Relaxed point defects in Y2Al5C5 (P-6m2)

Each is one defect in a periodic cell, named by the atoms that it adds and removes. Nearby atoms may have rearranged, and its site needn't be the most stable one. Unless it was free, the lattice is the bulk crystal's, which may come from another functional.

One interstitial He atom (Al15C15HeY6), relaxed in r2SCAN with the lattice free:
37
Lattice="5.1151 2.9532 -0.0004 0 5.9063 -0.0008 0 -0.0022 16.0916" pbc="T T T"
C 0.001 1.922 0
C 1.703 4.875 -0.001
C 3.405 7.828 -0.001
Al 3.411 3.892 0.137
Al 5.111 6.845 0.137
Al 0.05 1.899 2
Al 1.703 4.92 1.999
Al 3.357 7.805 1.999
C 3.41 3.891 2.644
C 5.111 6.845 2.643
C 1.703 6.841 2.78
Y 3.413 5.855 4.302
Y 5.108 8.808 4.301
Y 1.703 2.908 4.354
C 0.01 1.927 5.931
C 1.703 4.861 5.931
C 3.397 7.834 5.93
Al 3.448 3.912 6.645
Al 1.703 6.798 6.639
Al 5.074 6.866 6.644
He 1.703 2.905 8.04
Al 3.447 3.911 9.447
Al 1.703 6.797 9.441
Al 5.075 6.864 9.446
C 0.009 1.927 10.15
C 3.398 7.833 10.149
C 1.703 4.86 10.15
Y 1.703 2.902 11.737
Y 0.004 5.861 11.789
Y 3.403 5.861 11.789
C 3.41 3.889 13.337
C 5.112 6.842 13.336
C 1.703 6.839 13.485
Al 1.703 4.808 14.092
Al 5.07 4.905 14.092
Al 3.452 7.858 14.091
Al 1.703 6.839 15.862
